Relaxed structures: C2/c Y2GeO5(110) on P42/nmc HfO2(001)

1 cell of Y2GeO5(110) on 6 of HfO2(001), with [1-10] along [120]; the film is strained by +4.8% and −2.6% in the plane and +0.1% along its normal. The learned potential PET-MAD placed the film on the substrate, for up to three pairs of terminations. DFT then relaxed up to 6 Å on each side of the interface, with the rest of the substrate held and the rest of the film rigid, and the same atoms of each slab alone.

The interface (16 Ge, 42 Hf, 164 O and 32 Y atoms), relaxed in r2SCAN+rVV10:
254
Lattice="3.5642 7.1284 0 -7.1284 7.1284 0 0 0 56" pbc="T T F"
O -1.809 3.572 7.217
O 1.755 3.572 7.217
O -5.373 7.136 7.217
O -1.809 7.136 7.217
O 1.755 7.136 7.217
O -1.809 10.7 7.217
Hf -1.805 5.354 8.162
Hf 1.76 5.354 8.162
Hf -5.369 8.918 8.162
Hf -1.805 8.918 8.162
Hf 1.76 8.918 8.162
Hf -1.805 12.482 8.162
O -0.022 1.791 9.095
O -3.586 5.355 9.095
O -0.022 5.355 9.095
O -3.586 8.92 9.095
O -0.022 8.92 9.095
O -3.586 12.484 9.095
O -1.803 3.571 9.826
O 1.761 3.571 9.826
O -5.367 7.135 9.826
O -1.803 7.135 9.826
O 1.761 7.135 9.826
O -1.803 10.699 9.826
Hf -0.024 3.565 10.8
Hf -3.588 7.129 10.8
Hf -0.024 7.129 10.8
Hf 3.541 7.129 10.8
Hf -3.588 10.693 10.8
Hf -0.024 10.693 10.8
O -0.004 1.783 11.798
O -3.569 5.347 11.798
O -0.004 5.347 11.798
O -3.569 8.911 11.798
O -0.004 8.911 11.798
O -3.569 12.476 11.798
O -1.78 3.564 12.396
O -5.345 7.129 12.396
O -1.78 7.129 12.396
O 1.784 7.129 12.396
O -5.345 10.693 12.396
O -1.78 10.693 12.396
Hf -1.782 1.782 13.409
Hf -5.346 5.346 13.409
Hf -1.782 5.346 13.409
Hf 1.782 5.346 13.409
Hf -5.346 8.911 13.409
Hf -1.782 8.911 13.409
O 0 1.782 14.448
O -3.564 5.346 14.448
O 0 5.346 14.448
O -3.564 8.911 14.448
O 0 8.911 14.448
O -3.564 12.475 14.448
O -1.782 3.564 14.947
O 1.782 3.564 14.947
O -5.346 7.128 14.947
O -1.782 7.128 14.947
O 1.782 7.128 14.947
O -1.782 10.693 14.947
Hf 0 0 15.986
Hf -3.564 3.564 15.986
Hf 0 3.564 15.986
Hf -3.564 7.128 15.986
Hf 0 7.128 15.986
Hf -3.564 10.693 15.986
O 0 1.782 17.024
O -3.564 5.346 17.024
O 0 5.346 17.024
O -3.564 8.911 17.024
O 0 8.911 17.024
O -3.564 12.475 17.024
O -1.782 3.564 17.523
O 1.782 3.564 17.523
O -5.346 7.128 17.523
O -1.782 7.128 17.523
O 1.782 7.128 17.523
O -1.782 10.693 17.523
Hf -1.782 1.782 18.562
Hf -5.346 5.346 18.562
Hf -1.782 5.346 18.562
Hf 1.782 5.346 18.562
Hf -5.346 8.911 18.562
Hf -1.782 8.911 18.562
O 0.006 1.752 19.622
O -3.537 5.387 19.569
O -0.006 5.387 19.593
O -3.571 8.992 19.593
O 0.001 9.001 19.561
O -3.582 12.478 19.556
O -5.325 7.127 19.986
O -1.775 10.74 20.107
O -1.761 3.541 20.203
O 1.734 7.131 20.183
O -1.774 7.207 20.164
O 1.724 3.58 20.31
Hf -7.089 7.119 21.021
Hf -3.511 10.691 21.12
Hf -0.036 6.972 21.214
Hf -3.573 7.104 21.152
Hf -0.005 10.592 21.168
Hf -0.044 3.477 21.336
O -3.682 5.299 22.078
O -3.613 12.49 22.058
O -0.361 5.262 22.2
O -0.059 8.788 22.167
O -3.744 8.99 22.189
O -0.289 1.624 22.277
O -5.37 7.16 22.391
O -1.813 10.643 22.75
O -2.072 3.459 22.886
O -2.045 7.116 22.887
O 1.522 6.886 22.981
O 1.261 3.488 23.186
Hf -2.068 12.614 23.525
Hf -5.375 8.703 23.708
Hf 1.53 8.757 23.72
Hf -2.14 5.249 23.813
Hf -1.964 8.932 23.825
Hf 1.349 5.302 24.177
O -3.697 11.659 24.483
O -3.973 5.755 24.565
O -6.309 7.165 24.684
O -3.745 8.586 24.738
O -0.134 8.4 24.768
O -0.481 5.349 24.878
O -0.731 2.165 25.331
O -1.845 9.912 25.738
O -2.657 4.148 25.774
O 1.8 6.072 26.021
Ge -3.206 10.978 26.033
Ge -1.465 3.233 26.617
Y -0.101 0.238 26.694
Y -4.033 5.853 26.748
O -4.619 10.371 26.84
Y -0.609 8.171 26.974
O -2.614 12.334 26.952
O -2.432 7.118 27.529
O 1.494 8.971 27.571
O -0.575 4.155 27.8
O -5.315 7.487 27.811
Y 1.497 4.993 27.979
Y -3.765 8.881 28.359
O -1.593 9.537 28.522
O -3.604 4.859 28.672
O 0.102 6.798 28.706
O 2.836 6.562 28.755
Y -1.612 5.641 29.38
O -4.918 10.524 29.495
Ge -0.871 10.727 29.555
Y 1.57 8.132 29.727
Y -5.966 6.585 29.878
O -3.883 7.583 30.156
O 0.152 1.512 30.303
O 0.418 9.971 30.467
Ge 0.949 3.018 30.635
O -1.998 11.575 30.585
O -0.169 4.378 30.719
O -1.92 6.238 31.601
Ge -3.048 7.578 31.695
O -3.659 13.289 31.741
O 1.054 7.733 31.91
O -2.291 9.103 32.049
O -5.432 10.134 32.23
Y -3.336 11.136 32.484
Y -0.151 9.622 32.611
Ge 2.361 6.998 32.809
Y -0.416 4.88 32.938
O -4.295 7.247 32.873
O -2.205 3.795 33.526
O 1.627 5.662 33.675
O -1.499 11.226 33.695
O -0.461 0.977 33.921
Y -5.47 8.848 34.071
Y -3.566 5.597 34.266
O -1.447 6.34 34.416
O -3.974 10.348 34.641
O 0.025 8.79 34.662
O 0.296 3.522 34.813
Y -1.492 2.434 35.399
O -4.742 7.201 35.467
Ge -0.704 7.449 35.525
Y 1.808 4.826 35.724
Y -2.136 10.435 35.85
O -3.61 4.315 36.11
O -3.178 12.467 36.285
O 0.605 6.717 36.423
Ge -5.99 6.866 36.642
O -1.811 8.283 36.598
O 0.006 1.074 36.739
O -1.707 3.029 37.598
Ge -2.835 4.369 37.692
O -3.446 10.081 37.737
O 1.268 4.524 37.906
O -2.077 5.895 38.046
O -5.218 6.926 38.226
Y -3.123 7.927 38.48
Y 0.063 6.413 38.607
Ge -4.554 10.918 38.805
Y -0.202 1.672 38.935
O -0.517 11.167 38.869
O 1.574 7.715 39.522
O -1.285 8.017 39.691
O -5.288 9.581 39.672
O -3.812 12.025 39.918
Y -5.257 5.639 40.068
Y 0.212 9.517 40.262
O -1.233 3.131 40.413
O -3.76 7.139 40.637
O 0.239 5.582 40.658
O -6.618 7.442 40.81
Y 2.287 6.354 41.396
Ge -0.49 4.241 41.522
O -0.964 11.121 41.464
Y -5.107 8.746 41.721
Y -1.922 7.227 41.846
O 0.168 8.235 42.106
O -2.964 9.258 42.282
O 0.819 3.508 42.42
O -1.597 5.074 42.594
Ge -2.212 10.786 42.639
O -3.345 12.122 42.736
O 2.129 6.987 43.525
Ge 0.927 8.252 43.711
O -3.214 6.811 43.778
O -1.878 2.655 44.035
O -5.452 8.558 43.95
O -1.353 10.724 44.157
Y -2.896 4.663 44.463
Y 0.26 3.12 44.638
Ge -4.341 7.591 44.866
O -0.268 7.89 44.919
Y -3.743 12.737 44.904
O 1.643 4.521 45.508
O -5.206 6.25 45.577
O -1.129 4.764 45.747
Y -1.471 9.539 46.004
O -3.478 8.346 46.213
O 2.42 7.056 46.349
Y 0.348 6.3 46.542
O 0.706 2.056 46.557
O -3.642 3.904 46.675
O -3.004 11.229 46.689
Ge -0.304 0.941 47.536
Y -4.954 10.518 47.502
Y -5.138 5.45 47.603
O -1.155 7.881 47.554
Y -1.676 4.082 47.794
Ge -2.836 7.767 48.025
O 0.445 4.739 48.083
O -1.447 2.012 48.28
O -3.103 6.072 48.355
O -6.401 6.983 48.4
O -3.642 9.084 48.757

The strained slab of C2/c Y2GeO5(110) alone (16 Ge, 80 O and 32 Y atoms), relaxed in r2SCAN+rVV10:
128
Lattice="3.5642 7.1284 0 -7.1284 7.1284 0 0 0 38.4" pbc="T T F"
O -1.628 9.279 7.626
O -2.455 4.24 7.986
O -2.158 12.291 8.043
O -0.26 2.108 8.092
O 1.419 6.5 8.298
Ge -2.422 10.596 8.367
Y -0.034 0.041 8.577
Ge -1.403 3.17 8.847
Y -3.692 5.802 8.758
O -4.108 10.497 8.831
Y -0.307 7.84 8.869
O -2.264 7.143 9.69
O -5.199 7.342 9.698
Y 1.518 4.939 9.837
O 1.165 9.17 9.818
O -0.563 4.19 10.024
O -1.784 10.024 10.157
Y -3.802 8.832 10.368
O 2.99 6.475 10.623
O -3.633 5.002 10.79
O 0.213 6.719 10.855
Y -1.531 5.635 11.471
O -5.002 10.473 11.452
Ge -0.922 10.782 11.504
Y 1.599 8.108 11.744
Y -5.933 6.576 11.912
O -3.913 7.643 12.209
O 0.174 1.454 12.327
O 0.182 9.801 12.409
O -2.054 11.557 12.592
Ge 0.93 2.987 12.665
O -0.27 4.258 12.84
O -1.931 6.239 13.639
Ge -3.059 7.579 13.733
O -3.67 13.29 13.779
O 1.043 7.734 13.948
O -2.302 9.104 14.087
O -5.443 10.135 14.267
Y -3.347 11.136 14.521
Y -0.162 9.623 14.648
Ge 2.35 6.998 14.847
O -4.306 7.247 14.91
Y -0.427 4.881 14.976
O -2.215 3.796 15.564
O 1.616 5.662 15.713
O -1.51 11.227 15.732
O -0.472 0.977 15.959
Y -5.481 8.849 16.109
Y -3.577 5.598 16.303
O -1.458 6.341 16.454
O 0.014 8.791 16.699
O -3.984 10.348 16.678
O 0.285 3.523 16.851
Y -1.503 2.434 17.437
O -4.753 7.202 17.505
Ge -0.715 7.45 17.563
Y 1.797 4.827 17.762
Y -2.147 10.436 17.887
O -3.621 4.316 18.148
O -3.189 12.467 18.323
O 0.595 6.718 18.461
O -1.822 8.283 18.636
Ge -6.001 6.867 18.68
O -0.005 1.074 18.777
O -1.718 3.03 19.636
Ge -2.845 4.37 19.73
O -3.457 10.081 19.775
O 1.257 4.525 19.944
O -2.088 5.895 20.083
O -5.229 6.927 20.264
Y -3.134 7.928 20.518
Y 0.052 6.414 20.645
Ge -4.565 10.918 20.843
O -0.528 11.167 20.907
Y -0.213 1.672 20.972
O 1.563 7.716 21.56
O -1.296 8.018 21.729
O -5.299 9.582 21.71
O -3.822 12.026 21.956
Y -5.268 5.64 22.106
Y 0.201 9.518 22.3
O -1.244 3.132 22.451
O 0.228 5.582 22.696
O -3.771 7.14 22.675
O -6.629 7.443 22.847
Y 2.276 6.354 23.434
O -0.975 11.122 23.502
Ge -0.501 4.241 23.56
Y -5.118 8.747 23.759
Y -1.933 7.228 23.884
O 0.157 8.236 24.144
O -2.975 9.259 24.319
O 0.808 3.509 24.458
O -1.608 5.075 24.632
Ge -2.223 10.787 24.676
O -3.356 12.123 24.774
O 2.118 6.988 25.563
Ge 0.916 8.252 25.748
O -3.225 6.811 25.816
O -5.463 8.558 25.988
O -1.889 2.656 26.073
O -1.364 10.725 26.195
Y -2.907 4.664 26.5
Y 0.249 3.121 26.676
Ge -4.352 7.592 26.904
Y -3.754 12.738 26.942
O -0.279 7.891 26.957
O 1.633 4.521 27.546
O -5.217 6.25 27.614
O -1.14 4.765 27.785
Y -1.482 9.54 28.042
O -3.489 8.347 28.251
O 2.41 7.057 28.387
O 0.695 2.057 28.595
Y 0.337 6.301 28.58
O -3.653 3.905 28.713
O -3.015 11.23 28.727
Y -4.965 10.519 29.54
Ge -0.315 0.942 29.573
Y -5.149 5.45 29.64
O -1.166 7.882 29.592
Y -1.687 4.082 29.832
O 0.434 4.74 30.12
Ge -2.847 7.768 30.063
O -1.458 2.013 30.317
O -3.113 6.073 30.393
O -6.412 6.984 30.437
O -3.653 9.085 30.795
